Relaxed structures from a DFT study of gaseous NI3; name: nitrogen triiodide

They can include metastable forms and fragments. An ion may have rearranged or come apart. Learned potentials proposed many of the starting structures.

The neutral form of NI3 (3 I and 1 N atoms, singlet), relaxed in ωB97X-D3(BJ):
4
pbc="F F F"
N -0.118 -0.474 -0.02
I -1.489 0.487 1.173
I -0.165 0.296 -1.925
I 1.772 -0.309 0.771

The cation of NI3 (3 I and 1 N atoms, charge +1, doublet), relaxed in ωB97X-D3(BJ):
4
pbc="F F F"
N 0.001 -0.001 -0.001
I -1.559 0.315 1.199
I -0.201 0.221 -1.971
I 1.758 -0.535 0.772

The anion of NI3 (3 I and 1 N atoms, charge -1, doublet), relaxed in ωB97X-D3(BJ):
4
pbc="F F F"
N 0.221 -0.178 -0.389
I 1.19 1.726 0.105
I -1.866 0.09 -0.909
I 0.455 -1.638 1.192
